Relaxed point defects in Ca2BeN2 (C2/m)

Each is one defect in a periodic cell, named by the atoms that it adds and removes. Nearby atoms may have rearranged, and its site needn't be the most stable one. Unless it was free, the lattice is the bulk crystal's, which may come from another functional.

Ca in place of one N atom (Be16Ca33N31, charge +3), loosely relaxed in r2SCAN:
80
Lattice="-10.6784 0 1.0554 -1.7303 0 -11.2319 4.474 -9.4971 -6.1436" pbc="T T T"
N -1.098 -7.371 -14.6
Ca -6.512 -7.096 -13.821
Ca -3.227 -7.183 -13.633
N -3.204 -4.808 -13.361
Ca -8.497 -4.739 -13.187
N -8.614 -7.131 -12.819
Ca 0.349 -6.907 -12.341
Ca -5.102 -4.774 -11.979
Be -2.329 -4.742 -11.987
N -0.552 -4.707 -11.989
Be -7.667 -7.118 -11.485
N -5.913 -7.125 -11.512
Ca -10.502 -2.407 -11.502
Be -7.678 -2.326 -11.428
N -5.907 -2.244 -11.371
N -2.907 -0.004 -10.552
N -2.85 -4.704 -10.408
Be -1.075 -4.737 -10.404
Be -6.401 -7.064 -9.917
Ca -3.612 -7.08 -9.885
N -8.186 -7.044 -9.903
Ca -3.673 -2.322 -9.891
Be -6.434 -2.434 -9.812
N -8.163 -2.174 -9.833
Ca -6.594 -0.005 -9.801
Be -11.894 -0.005 -9.395
Ca -9.346 -0.002 -9.444
Ca -8.943 -4.677 -9.33
N -0.173 -4.773 -9.044
Ca -0.217 -7.126 -8.655
Ca -0.315 -2.405 -8.727
N -5.504 -7.057 -8.556
N -5.574 -2.135 -8.459
Ca -5.564 -4.687 -8.154
Ca -2.411 -0.004 -8.185
Ca -2.292 -4.762 -8.093
N -11.015 -0.004 -8.001
N -2.34 -7.113 -7.697
N -2.414 -2.369 -7.726
Ca -7.595 -7.084 -7.608
Ca -7.697 -2.323 -7.491
Ca -5.389 -0.009 -7.432
N -7.679 -4.695 -7.221
N -7.713 -0.006 -7.064
Ca 1.104 -4.739 -6.885
Ca -4.297 -7.104 -6.41
Be -1.463 -2.382 -6.394
N 0.291 -2.38 -6.421
N 0.297 -7.263 -6.28
Be -1.473 -7.178 -6.339
Ca -4.128 -2.593 -6.191
N -5.023 -4.795 -5.851
Ca -9.867 -0.002 -5.886
Be -6.802 -4.76 -5.848
Be -7.253 -0.006 -5.595
Ca 2.53 -7.178 -4.808
N -1.982 -2.461 -4.813
Be -0.198 -2.442 -4.826
N -1.957 -7.334 -4.743
Be -0.228 -7.072 -4.72
N -7.324 -4.797 -4.27
Be -5.545 -4.765 -4.266
Ca -2.641 -0.002 -4.271
Ca -2.737 -4.832 -4.234
Be -5.648 -0.005 -4.182
N -7.379 -0.004 -4.069
Ca -8.084 -2.425 -3.742
N 0.701 -2.449 -3.468
Ca 0.643 -4.817 -3.061
N -4.641 -0.004 -2.963
N -4.648 -4.727 -2.904
Ca -4.702 -2.378 -2.515
Ca -1.386 -2.423 -2.518
N -1.396 -0.005 -2.271
Ca -9.952 -0.004 -2.121
Ca -6.739 -0.003 -1.834
N -6.817 -2.388 -1.553
Ca -3.193 -0.002 -0.936
Be -0.542 -0.004 -0.888
N -9.507 -0.007 0.278

Ca in place of one N atom (Be16Ca33N31, charge +5), loosely relaxed in r2SCAN:
80
Lattice="-10.6784 0 1.0554 -1.7303 0 -11.2319 4.474 -9.4971 -6.1436" pbc="T T T"
N 1.64 -9.495 -16.818
Be -7.352 -9.496 -15.635
N -1.087 -7.513 -14.554
Ca 2.012 -9.49 -14.477
N -6.531 -9.494 -14.217
Ca -6.526 -7.068 -13.867
Ca -3.246 -7.188 -13.611
N -3.178 -4.834 -13.35
Ca -8.449 -4.716 -13.164
N -8.604 -7.147 -12.824
Ca 0.415 -6.873 -12.297
Ca -5.09 -4.755 -11.993
Be -2.308 -4.749 -11.976
N -0.524 -4.726 -11.982
Be -7.634 -7.117 -11.506
N -5.893 -7.108 -11.536
Ca -10.493 -2.436 -11.509
Be -7.637 -2.297 -11.419
N -5.873 -2.132 -11.349
Ca 2.042 -9.495 -10.508
Be -1.046 -4.764 -10.394
N -2.818 -4.681 -10.391
N -3.11 -9.495 -10.09
Be -1.55 -9.496 -10.137
N -8.152 -7.032 -9.922
Be -6.375 -7.023 -9.934
Ca -3.613 -7.012 -9.882
Ca -3.661 -2.351 -9.892
Be -6.432 -2.385 -9.782
N -8.139 -2.194 -9.822
Ca -6.436 -0.004 -9.761
N -0.131 -9.496 -9.674
Ca -9.276 0 -9.461
Ca -8.905 -4.675 -9.31
N -0.146 -4.822 -9.033
Ca -0.326 -2.422 -8.774
Ca -0.19 -7.181 -8.679
N -5.479 -7.01 -8.566
N -5.569 -2.003 -8.413
Ca -2.256 -4.776 -8.071
Ca -5.545 -4.643 -8.138
N -2.29 -7.151 -7.698
N -2.406 -2.333 -7.73
Ca -7.555 -7.059 -7.612
Ca -7.729 -2.32 -7.467
N -7.654 -4.675 -7.207
Ca -5.444 -0.011 -7.166
Ca 1.433 -9.492 -7.017
Ca 1.113 -4.742 -6.905
N -7.754 -0.005 -6.941
Ca -4.286 -7.064 -6.419
Be -1.434 -2.374 -6.413
N 0.306 -2.388 -6.445
N 0.335 -7.357 -6.261
Be -1.429 -7.2 -6.328
Ca -4.058 -2.64 -6.147
Ca -10.081 -0.001 -5.925
Be -6.784 -4.753 -5.832
N -4.997 -4.78 -5.84
Be -7.601 -0.002 -5.462
Ca 2.546 -7.144 -4.809
N -1.952 -2.47 -4.83
Be -0.175 -2.481 -4.844
N -1.929 -7.313 -4.732
Be -0.22 -7.123 -4.691
Be -5.517 -4.732 -4.252
N -7.29 -4.81 -4.247
Ca -2.695 -4.827 -4.223
Ca -8.084 -2.476 -3.74
N 0.726 -2.501 -3.479
Ca 0.659 -4.859 -3.047
N -4.614 -4.667 -2.893
Ca -1.345 -2.45 -2.521
Ca -4.677 -2.314 -2.536
N -1.348 -0.006 -2.349
Ca -9.92 -0.008 -2.25
N -6.77 -2.343 -1.553
Ca -6.933 0 -1.603
Be -0.448 -0.003 -0.991
N -9.404 -0.002 0.173

Ca in place of one N atom (Be16Ca33N31, charge -1, atomic moments summing to 0.7 μB), loosely relaxed in r2SCAN:
80
Lattice="-10.6784 0 1.0554 -1.7303 0 -11.2319 4.474 -9.4971 -6.1436" pbc="T T T"
Ca -1.933 -9.303 -15.926
N -1.089 -7.438 -14.63
Ca 1.991 -9.491 -14.291
Ca -6.488 -7.115 -13.785
Ca -3.152 -7.229 -13.563
N -3.198 -4.827 -13.324
Ca -8.476 -4.715 -13.241
N -3.347 -9.496 -13.016
N -8.594 -7.07 -12.831
Ca 0.324 -6.934 -12.329
Ca -5.11 -4.708 -12
Be -2.321 -4.741 -11.959
N -0.529 -4.661 -11.957
Be -7.674 -7.033 -11.482
N -5.946 -6.991 -11.488
Ca -10.467 -2.377 -11.528
Be -7.641 -2.279 -11.47
Be -2.851 -9.458 -11.4
N -5.881 -2.262 -11.402
N -2.912 -0.007 -10.567
Be -1.07 -4.719 -10.384
N -2.843 -4.633 -10.386
Ca -3.675 -7.089 -9.951
N -8.191 -6.974 -9.89
Be -6.429 -6.979 -9.893
Ca -3.671 -2.316 -9.868
Be -6.444 -2.357 -9.819
N -8.161 -2.219 -9.849
Be -11.895 -0.007 -9.375
Ca -9.293 -0.033 -9.412
Ca -8.955 -4.646 -9.31
N -0.181 -4.79 -9.018
Ca -0.278 -7.171 -8.785
Ca -0.303 -2.394 -8.686
N -5.545 -6.982 -8.528
N -5.568 -2.075 -8.469
Ca -2.301 -4.791 -8.079
Ca -5.578 -4.65 -8.149
N -11.048 -0.003 -7.982
N -2.351 -7.17 -7.731
N -2.386 -2.408 -7.731
Ca -7.614 -7.076 -7.588
Ca -7.651 -2.27 -7.422
N -7.699 -4.671 -7.202
Ca -5.532 -0.026 -7.16
Ca 1.038 -4.791 -6.854
Be -1.468 -7.313 -6.379
Ca -4.277 -7.139 -6.431
N 0.273 -2.457 -6.403
Be -1.456 -2.431 -6.383
N 0.282 -7.439 -6.327
Ca -4.114 -2.588 -6.174
N -5 -4.838 -5.888
Be -6.805 -4.767 -5.848
Ca -9.872 -0.002 -5.748
N -1.966 -7.385 -4.763
Ca 2.53 -7.182 -4.792
Be -0.243 -6.901 -4.77
N -1.973 -2.494 -4.792
Be -0.21 -2.538 -4.804
Be -5.199 -0.015 -4.431
N -7.281 -4.877 -4.277
Ca -2.629 -4.875 -4.252
Be -5.502 -4.801 -4.303
Ca -2.48 -0.01 -4.337
N -8.263 -0.001 -3.948
Ca -8.161 -2.402 -3.834
N 0.685 -2.516 -3.436
Ca 0.645 -4.845 -3.057
N -4.472 -0.029 -3.039
N -4.605 -4.739 -2.942
Ca -4.725 -2.37 -2.682
Ca -1.375 -2.43 -2.499
N -1.34 -0.004 -2.292
Ca -9.874 -0.004 -2.184
Ca -6.728 -0.009 -2.144
N -6.792 -2.342 -1.594
Ca -3.198 -0.054 -1.016
Be -0.512 -0.009 -0.901
N -9.488 -0.02 0.302

Ca in place of one N atom (Be16Ca33N31, charge +2, atomic moments summing to 0.3 μB), loosely relaxed in r2SCAN:
80
Lattice="-10.6784 0 1.0554 -1.7303 0 -11.2319 4.474 -9.4971 -6.1436" pbc="T T T"
N 1.568 -9.496 -16.714
Ca -2.081 -9.495 -15.839
Be -7.421 -9.494 -15.542
N -1.074 -7.402 -14.621
N -6.543 -9.495 -14.152
Ca -6.497 -7.091 -13.813
Ca -3.172 -7.191 -13.615
Ca -0.889 -9.472 -13.45
N -3.188 -4.813 -13.374
Ca -8.483 -4.736 -13.204
N -8.586 -7.094 -12.838
Ca 0.359 -6.949 -12.329
Ca -5.082 -4.759 -11.977
Be -2.308 -4.749 -12.002
N -0.527 -4.708 -12.008
Be -2.792 -9.437 -11.704
Be -7.654 -7.105 -11.495
N -5.896 -7.108 -11.513
Ca -10.505 -2.406 -11.506
Be -7.66 -2.319 -11.411
N -5.885 -2.248 -11.365
Ca 1.796 -9.495 -10.465
N -2.83 -4.692 -10.426
Be -1.048 -4.742 -10.425
Be -1.26 -9.447 -10.303
Ca -3.591 -7.087 -9.91
N -8.168 -7.02 -9.909
Be -6.388 -7.049 -9.922
Ca -3.647 -2.322 -9.889
Be -6.404 -2.422 -9.8
N -8.135 -2.169 -9.81
Ca -9.328 -0.001 -9.447
Ca -8.916 -4.673 -9.337
N -0.147 -4.783 -9.064
Ca -0.237 -7.136 -8.687
Ca -0.273 -2.408 -8.735
N -5.494 -7.048 -8.557
N -5.543 -2.089 -8.447
Ca -2.271 -4.764 -8.122
Ca -5.538 -4.68 -8.148
Ca -2.421 -0.009 -8.149
N -2.353 -2.414 -7.763
N -2.336 -7.116 -7.696
Ca -7.589 -7.08 -7.622
Ca -7.651 -2.308 -7.466
N -7.658 -4.693 -7.227
Ca 1.28 -9.493 -7.078
N -7.743 -0.004 -7.048
Ca 1.121 -4.747 -6.894
Ca -4.291 -7.096 -6.42
Be -1.424 -2.404 -6.418
N 0.328 -2.398 -6.423
Be -1.456 -7.184 -6.346
N 0.318 -7.24 -6.298
Ca -4.064 -2.565 -6.224
Be -6.78 -4.758 -5.854
N -5.001 -4.788 -5.855
Ca -9.866 -0.008 -5.869
Ca 2.558 -7.178 -4.802
N -1.952 -2.494 -4.836
Be -0.184 -2.463 -4.832
N -1.936 -7.34 -4.746
Be -0.205 -7.073 -4.736
N -7.302 -4.789 -4.279
Be -5.524 -4.755 -4.27
Ca -2.716 -4.832 -4.251
N -7.492 -0.025 -4.019
Ca -8.09 -2.417 -3.763
N 0.708 -2.457 -3.466
Ca 0.66 -4.827 -3.067
N -4.683 -0.001 -2.964
N -4.623 -4.713 -2.911
Ca -4.714 -2.361 -2.518
Ca -1.388 -2.427 -2.543
N -1.405 -0.007 -2.29
Ca -9.954 -0.003 -2.154
Ca -6.767 -0.009 -1.809
N -6.809 -2.39 -1.529
Be -0.543 -0.004 -0.905
N -9.498 -0.002 0.265

Ca in place of one N atom (Be16Ca33N31, charge +4, atomic moments summing to 0.4 μB), loosely relaxed in r2SCAN:
80
Lattice="-10.6784 0 1.0554 -1.7303 0 -11.2319 4.474 -9.4971 -6.1436" pbc="T T T"
N 1.592 -9.496 -16.754
N -1.1 -7.432 -14.579
Ca 2.033 -9.494 -14.388
Ca -6.522 -7.083 -13.854
Ca -3.24 -7.184 -13.625
N -3.193 -4.811 -13.362
Ca -8.483 -4.736 -13.189
N -8.608 -7.132 -12.832
Ca 0.382 -6.889 -12.341
Ca -5.089 -4.78 -11.975
Be -2.316 -4.743 -11.988
N -0.537 -4.718 -11.991
Be -7.65 -7.126 -11.504
N -5.901 -7.12 -11.537
Ca -10.49 -2.412 -11.499
Be -7.669 -2.312 -11.415
N -5.901 -2.17 -11.345
Be -1.059 -4.752 -10.404
N -2.836 -4.703 -10.407
Be -6.378 -7.057 -9.939
Ca -3.581 -7.056 -9.877
N -8.168 -7.05 -9.921
Ca -3.676 -2.337 -9.902
Ca -6.486 -0.002 -9.852
Be -6.446 -2.412 -9.785
N -8.162 -2.184 -9.823
Ca -9.308 -0.002 -9.469
Be -11.865 0 -9.437
Ca -8.926 -4.678 -9.323
N -0.111 -9.495 -9.162
N -0.158 -4.789 -9.043
Ca -0.319 -2.416 -8.765
Ca -0.197 -7.123 -8.629
N -5.477 -7.042 -8.576
N -5.576 -2.072 -8.438
Ca -5.555 -4.673 -8.151
Ca -2.277 -4.76 -8.097
N -11.012 -0.001 -8.036
Ca -2.246 -9.496 -7.881
N -2.32 -7.121 -7.692
N -2.407 -2.36 -7.743
Ca -7.555 -7.072 -7.627
Ca -7.716 -2.319 -7.484
Ca -5.443 -0.004 -7.343
N -7.667 -4.691 -7.22
N -7.741 -0.003 -6.998
Ca 1.116 -4.717 -6.887
Ca -4.287 -7.089 -6.412
Be -1.447 -2.369 -6.416
N 0.302 -2.377 -6.449
N 0.305 -7.329 -6.255
Be -1.462 -7.185 -6.326
Ca -4.093 -2.603 -6.192
N -5.006 -4.782 -5.851
Ca -9.984 0 -5.911
Be -6.788 -4.757 -5.848
Be -7.404 -0.002 -5.532
Be -0.175 -2.445 -4.85
Ca 2.53 -7.162 -4.814
N -1.965 -2.454 -4.834
N -1.956 -7.317 -4.734
Be -0.24 -7.09 -4.694
N -7.307 -4.793 -4.267
Be -5.53 -4.747 -4.264
Ca -2.567 -0.004 -4.317
Ca -2.717 -4.821 -4.232
Be -5.714 0 -4.059
N -7.34 -0.001 -4.019
Ca -8.058 -2.445 -3.734
N 0.724 -2.461 -3.487
Ca 0.652 -4.83 -3.059
N -4.63 -4.708 -2.901
Ca -4.67 -2.373 -2.488
Ca -1.356 -2.428 -2.539
N -1.35 -0.002 -2.317
Ca -9.911 -0.003 -2.155
N -6.795 -2.374 -1.55
Ca -3.117 -0.004 -0.945
Be -0.495 -0.001 -0.935
N -9.458 -0.003 0.242

Be in place of one N atom (Be17Ca32N31, charge +1), relaxed in r2SCAN:
80
Lattice="-10.6784 0 1.0554 -1.7303 0 -11.2319 4.474 -9.4971 -6.1436" pbc="T T T"
N -1.05 -7.196 -14.706
Ca -6.445 -7.093 -13.824
Ca -3.189 -7.129 -13.74
N -3.229 -4.793 -13.393
Ca -8.479 -4.695 -13.238
N -8.535 -7.058 -12.887
Ca 0.315 -7.012 -12.557
Be -2.336 -4.762 -12.033
Ca -5.13 -4.702 -12.038
N -0.557 -4.735 -12.045
Be -2.801 -9.478 -11.898
Be -7.656 -7.065 -11.511
N -5.913 -7.051 -11.491
Ca -10.472 -2.414 -11.494
Be -7.65 -2.348 -11.521
N -5.894 -2.278 -11.536
Be -0.412 -9.495 -11.44
Be -1.068 -4.776 -10.461
N -2.844 -4.73 -10.451
N -2.838 -0.002 -10.513
Be -1.867 -9.449 -10.26
Ca -3.728 -7.072 -9.958
N -8.188 -7.074 -9.917
Be -6.444 -7.06 -9.902
Ca -3.593 -2.401 -9.901
N -8.18 -2.345 -9.937
Be -6.413 -2.298 -9.927
Ca -8.957 -4.746 -9.408
Be -11.78 -0.002 -9.407
Ca -9.034 -0.005 -9.365
N -0.168 -4.834 -9.101
Ca -0.234 -7.209 -8.8
Ca -0.235 -2.409 -8.741
N -5.522 -2.308 -8.558
N -5.552 -7.079 -8.536
Ca -2.268 -4.812 -8.153
Ca -5.601 -4.716 -8.209
Ca -2.395 -0.007 -8.137
N -10.94 -0.001 -8.03
Ca -5.682 -0.002 -8.034
N -2.339 -7.185 -7.805
N -2.322 -2.45 -7.803
Ca -7.639 -7.091 -7.573
Ca -7.665 -2.378 -7.596
N -7.703 -4.715 -7.246
N -7.9 -0.012 -7.172
Ca 1.075 -4.801 -6.946
N 0.312 -7.226 -6.451
Be -1.444 -7.159 -6.438
Ca -4.265 -7.096 -6.406
Ca -4.14 -2.499 -6.414
N 0.299 -2.451 -6.404
Be -1.44 -2.443 -6.427
N -5.03 -4.772 -5.898
Be -6.81 -4.743 -5.887
Ca -9.843 -0.005 -5.841
N -1.976 -7.163 -4.854
Be -0.209 -7.207 -4.843
Ca 2.609 -7.101 -4.81
N -1.976 -2.439 -4.834
Be -0.234 -2.446 -4.815
N -7.319 -4.766 -4.306
Ca -2.754 -4.763 -4.314
Be -5.542 -4.728 -4.315
Ca -2.478 -0.008 -4.342
N -7.901 0.001 -4.134
Ca -8.197 -2.422 -3.81
N -4.844 -0.004 -3.664
N 0.655 -2.421 -3.447
Ca 0.606 -4.787 -3.124
N -4.645 -4.668 -2.954
Ca -4.714 -2.293 -2.655
Ca -1.435 -2.417 -2.486
N -1.509 -0.005 -2.186
Ca -10.004 -0.001 -2.144
N -6.814 -2.322 -1.654
Ca -6.914 -0.006 -1.683
Be -0.549 -0.004 -0.861
Ca -3.195 -0.005 -0.516
N -9.474 -0.004 0.214

Be in place of one N atom (Be17Ca32N31, charge +3), relaxed in r2SCAN:
80
Lattice="-10.6784 0 1.0554 -1.7303 0 -11.2319 4.474 -9.4971 -6.1436" pbc="T T T"
N -1.102 -7.168 -14.733
Ca -3.255 -7.083 -13.829
Ca -6.505 -7.039 -13.749
N -3.28 -4.768 -13.386
Ca -8.561 -4.763 -13.198
N -8.61 -7.152 -12.821
Ca 0.116 -7.152 -12.565
Be -2.38 -4.768 -12.025
N -0.61 -4.789 -12.027
Ca -5.15 -4.711 -11.987
Be -7.669 -2.399 -11.57
N -5.916 -2.329 -11.554
N -5.978 -7.161 -11.462
Ca -10.466 -2.473 -11.482
Be -7.74 -7.144 -11.443
N -2.902 -4.711 -10.433
Be -1.132 -4.739 -10.44
Ca -8.75 -0.005 -10.232
N -2.47 -0.006 -10.243
N -8.197 -2.403 -9.984
Be -6.433 -2.375 -9.967
N -8.247 -7.18 -9.855
Be -6.486 -7.148 -9.862
Ca -3.668 -7.033 -9.927
Ca -3.622 -2.348 -9.906
Ca -9.023 -4.803 -9.423
Be -11.528 -0.007 -9.427
N -0.234 -4.74 -9.075
Ca -0.272 -7.117 -8.802
Ca -0.302 -2.473 -8.659
N -5.576 -2.346 -8.587
N -5.554 -7.151 -8.532
Ca -5.76 -0.008 -8.272
Ca -5.646 -4.739 -8.206
Ca -2.349 -4.745 -8.109
Ca -2.257 -0.006 -7.98
N -2.39 -7.147 -7.81
Be -9.493 -0.005 -7.761
Ca -7.73 -2.42 -7.678
N -2.408 -2.358 -7.734
Ca -7.677 -7.123 -7.529
N -7.754 -4.739 -7.244
N -8.121 -0.003 -7.195
Ca 1.055 -4.793 -6.893
N 0.29 -7.181 -6.468
Be -1.463 -7.109 -6.483
Ca -4.264 -7.036 -6.392
Ca -4.358 -2.352 -6.416
Be -1.536 -2.366 -6.357
N 0.227 -2.348 -6.376
N -5.298 -0.005 -6.031
Be -6.852 -4.74 -5.884
N -5.082 -4.719 -5.883
Be -6.99 -0.006 -5.918
Ca -9.65 -0.006 -5.165
N -1.992 -7.102 -4.898
Be -0.228 -7.135 -4.881
Ca 2.583 -7.162 -4.816
Be -0.281 -2.361 -4.776
N -2.042 -2.331 -4.769
N -7.449 -0.009 -4.356
Be -5.626 -0.008 -4.418
N -7.374 -4.802 -4.292
Be -5.606 -4.774 -4.296
Ca -2.822 -4.705 -4.331
Ca -2.734 -0.008 -4.279
Ca -8.142 -2.484 -3.78
N 0.647 -2.359 -3.444
Ca 0.559 -4.774 -3.119
N -4.712 -0.006 -3.073
N -4.712 -4.775 -2.928
Ca -4.747 -2.397 -2.66
Ca -1.478 -2.386 -2.447
Ca -6.844 -0.004 -2.159
N -1.466 -0.007 -1.953
Ca -10.057 -0.007 -1.893
N -6.863 -2.358 -1.667
Ca -3.531 -0.006 -0.887
Be -0.562 -0.007 -0.638
N -9.286 -0.006 0.303

Be in place of one N atom (Be17Ca32N31, charge +5), loosely relaxed in r2SCAN:
80
Lattice="-10.6784 0 1.0554 -1.7303 0 -11.2319 4.474 -9.4971 -6.1436" pbc="T T T"
N 1.651 -9.495 -16.741
N -1.253 -7.958 -14.416
Ca -6.502 -7.071 -13.922
Ca -3.298 -7.155 -13.515
N -3.209 -4.77 -13.363
Ca -8.479 -4.734 -13.151
N -8.635 -7.104 -12.915
Ca 0.278 -7.094 -12.471
Ca -5.112 -4.785 -11.996
Be -2.32 -4.762 -12.002
N -0.559 -4.844 -12.025
Be -7.673 -7.12 -11.573
N -5.91 -7.107 -11.604
Ca -10.486 -2.456 -11.454
Be -7.661 -2.358 -11.319
N -5.886 -2.086 -11.23
Be -1.065 -4.835 -10.414
N -2.838 -4.738 -10.409
Be -1.365 -9.495 -10.014
N -8.166 -7.14 -9.989
Be -6.379 -7.068 -10.002
Ca -3.556 -2.474 -9.978
Ca -3.559 -7.045 -9.832
Ca -5.085 -0.003 -9.848
N -8.227 -2.364 -9.744
Be -6.556 -2.08 -9.665
Be -11.74 -0.001 -9.467
Ca -8.953 -4.755 -9.369
Ca -9.039 -0.002 -9.388
N -0.054 -9.495 -9.298
N -0.173 -4.83 -9.048
Ca -0.294 -2.425 -8.826
Ca -0.217 -7.116 -8.592
N -5.483 -7 -8.616
N -5.728 -1.546 -8.276
Ca -5.616 -4.666 -8.195
Ca -2.397 -0.002 -8.237
Ca -2.276 -4.769 -8.054
N -10.923 -0.001 -8.06
N -2.431 -2.395 -7.824
Ca -7.548 -7.086 -7.678
Be -6.325 -0.002 -7.678
N -2.303 -7.132 -7.619
Ca -7.777 -2.346 -7.379
N -7.684 -4.732 -7.223
Ca 1.095 -4.705 -6.904
N -7.783 -0.004 -6.886
Be -1.472 -2.378 -6.48
N 0.291 -2.392 -6.51
Ca -4.289 -7.043 -6.366
Ca -4.198 -2.404 -6.327
Be -1.457 -7.142 -6.225
N 0.319 -7.415 -6.136
Be -6.791 -4.737 -5.864
N -5.03 -4.657 -5.888
Ca -9.998 -0.004 -5.913
Be -7.412 -0.002 -5.442
Ca 2.654 -7.016 -4.89
N -1.965 -2.359 -4.896
Be -0.178 -2.434 -4.908
Be -0.352 -7.42 -4.571
N -2.022 -7.136 -4.649
N -7.309 -4.757 -4.272
Be -5.535 -4.665 -4.276
Ca -2.745 -4.741 -4.277
Ca -2.459 -0.003 -4.347
N -7.396 0 -3.924
Ca -8.04 -2.453 -3.689
N 0.717 -2.503 -3.523
Ca 0.591 -4.836 -3.102
N -4.645 -4.669 -2.909
Ca -1.351 -2.414 -2.583
Ca -4.685 -2.38 -2.456
N -1.317 0.001 -2.324
Ca -9.878 -0.003 -2.172
N -6.775 -2.367 -1.483
Ca -6.771 -0.002 -1.494
Ca -3.224 -0.006 -1.165
Be -0.465 0.001 -0.934
N -9.389 -0.002 0.2

Be in place of one N atom (Be17Ca32N31, charge -1), loosely relaxed in r2SCAN:
80
Lattice="-10.6784 0 1.0554 -1.7303 0 -11.2319 4.474 -9.4971 -6.1436" pbc="T T T"
N 1.637 -9.496 -16.692
N -1.023 -7.188 -14.73
Ca -1.197 -9.491 -14.062
Ca -6.413 -7.11 -13.834
Ca -3.103 -7.15 -13.65
N -3.223 -4.782 -13.406
N -3.459 -9.494 -13.289
Ca -8.469 -4.725 -13.266
N -8.516 -7.077 -12.906
Ca 0.311 -6.977 -12.54
N -0.554 -4.677 -12.065
Ca -5.121 -4.684 -12.048
Be -2.329 -4.731 -12.044
Be -2.736 -9.489 -11.862
Be -7.644 -7.063 -11.53
N -5.901 -7.033 -11.514
Ca -10.467 -2.389 -11.515
Be -7.641 -2.377 -11.516
N -5.892 -2.28 -11.545
Be -0.54 -9.478 -11.374
N -2.842 -4.673 -10.468
Be -1.061 -4.736 -10.481
Ca -3.654 -7.106 -9.979
N -8.17 -7.047 -9.936
Be -6.419 -7.043 -9.926
Ca -3.594 -2.364 -9.917
N -8.165 -2.321 -9.921
Be -6.405 -2.278 -9.922
Ca -8.937 -4.699 -9.403
Be -11.773 -0.001 -9.435
Ca -8.984 -0.001 -9.308
N -0.164 -4.798 -9.123
Ca -0.303 -7.206 -8.888
Ca -0.21 -2.39 -8.743
N -5.539 -7.068 -8.563
N -5.495 -2.308 -8.575
Ca -2.267 -4.77 -8.173
Ca -5.588 -4.718 -8.235
Ca -2.382 0.001 -8.155
N -10.942 -0.002 -8.052
N -2.353 -7.125 -7.783
N -2.315 -2.416 -7.812
Ca -2.296 -9.494 -7.736
Ca -7.622 -7.097 -7.611
Ca -7.573 -2.349 -7.498
N -7.697 -4.718 -7.265
Ca 1.079 -4.82 -6.968
N 0.305 -7.222 -6.468
Ca -4.266 -7.11 -6.425
Be -1.441 -7.117 -6.435
Ca -4.169 -2.512 -6.393
N 0.301 -2.47 -6.421
Be -1.442 -2.433 -6.438
Be -6.803 -4.772 -5.904
N -5.029 -4.819 -5.926
Ca -9.822 -0.002 -5.81
N -1.964 -7.172 -4.84
Be -0.203 -7.219 -4.844
Ca 2.613 -7.132 -4.831
Be -0.218 -2.459 -4.834
N -1.969 -2.447 -4.842
N -7.317 -4.825 -4.328
Be -5.534 -4.76 -4.342
Ca -2.731 -4.794 -4.316
Ca -2.56 -0.003 -4.335
Be -6.406 -0.051 -4.015
N -7.986 -0.01 -3.976
Ca -8.143 -2.409 -3.836
N 0.664 -2.436 -3.47
N -4.921 -0.011 -3.396
Ca 0.618 -4.781 -3.141
N -4.637 -4.702 -2.982
Ca -4.761 -2.297 -2.726
Ca -1.414 -2.404 -2.513
Ca -9.932 0 -2.209
N -1.489 -0.001 -2.225
N -6.82 -2.369 -1.634
Be -0.537 0 -0.897
Ca -3.22 0 -0.607
N -9.469 -0.002 0.194

Be in place of one N atom (Be17Ca32N31, charge -3), relaxed in r2SCAN:
80
Lattice="-10.6784 0 1.0554 -1.7303 0 -11.2319 4.474 -9.4971 -6.1436" pbc="T T T"
N 1.57 -9.496 -16.627
Ca -4.544 -9.495 -15.483
N -1.024 -7.068 -14.738
N -6.475 -9.495 -14.171
Ca -6.407 -7.14 -13.815
Ca -3.063 -7.143 -13.64
N -3.224 -4.756 -13.395
N -3.402 -9.49 -13.3
Ca -8.487 -4.737 -13.258
N -8.499 -7.055 -12.891
Ca 0.281 -6.989 -12.588
N -0.564 -4.663 -12.06
Ca -5.274 -9.49 -11.957
Ca -5.121 -4.735 -12.027
Be -2.328 -4.722 -12.038
Be -7.644 -7.069 -11.507
N -5.878 -7.079 -11.49
Ca -10.492 -2.379 -11.483
Be -7.681 -2.38 -11.492
N -5.919 -2.432 -11.531
N -2.836 -4.717 -10.459
Be -1.061 -4.727 -10.472
Ca 1.66 -9.482 -10.394
N -3.158 -9.494 -10.229
Be -1.353 -9.484 -10.243
Ca -3.619 -7.151 -9.952
Be -6.411 -7.091 -9.909
N -8.15 -7.035 -9.91
Be -6.414 -2.425 -9.937
Ca -3.607 -2.374 -9.948
N -8.178 -2.333 -9.881
Ca -8.931 -4.699 -9.399
Be -11.827 0.001 -9.386
N -0.16 -4.753 -9.118
Ca -0.315 -7.15 -8.801
Ca -0.196 -2.354 -8.734
N -5.496 -2.439 -8.607
N -5.53 -7.131 -8.545
Ca -5.791 -0.008 -8.438
Ca -5.58 -4.782 -8.231
Ca -2.267 -4.762 -8.162
Ca -2.435 -0.001 -8.077
N -2.292 -2.439 -7.817
N -2.39 -7.093 -7.744
Ca -7.648 -7.112 -7.605
Ca -7.521 -2.355 -7.489
N -7.695 -4.736 -7.254
Ca 1.085 -4.765 -6.932
Ca -4.278 -7.126 -6.39
Be -1.467 -7.123 -6.407
N 0.3 -7.092 -6.439
Ca -4.179 -2.506 -6.435
Be -1.437 -2.422 -6.435
N 0.329 -2.404 -6.414
Be -4.95 -0.002 -5.951
Be -6.799 -4.777 -5.899
N -5.035 -4.837 -5.92
Be -7.075 -0.015 -5.718
Ca 2.591 -7.125 -4.857
N -1.968 -7.162 -4.799
Be -0.206 -7.08 -4.847
N -1.957 -2.479 -4.846
Be -0.208 -2.418 -4.836
N -7.314 -4.785 -4.322
Be -5.535 -4.773 -4.333
Ca -2.731 -4.804 -4.313
Ca -8.098 -2.343 -3.811
N 0.664 -2.37 -3.465
Ca 0.617 -4.714 -3.145
N -4.641 -4.747 -2.975
N -4.812 -0.008 -2.789
Ca -4.797 -2.35 -2.652
Ca -1.457 -2.381 -2.536
N -1.536 0 -2.187
Ca -10.057 -0.002 -2.113
Ca -6.876 -0.002 -1.78
N -6.874 -2.405 -1.598
Ca -3.455 -0.006 -0.762
Be -0.638 -0.003 -0.825
N -9.54 -0.005 0.244
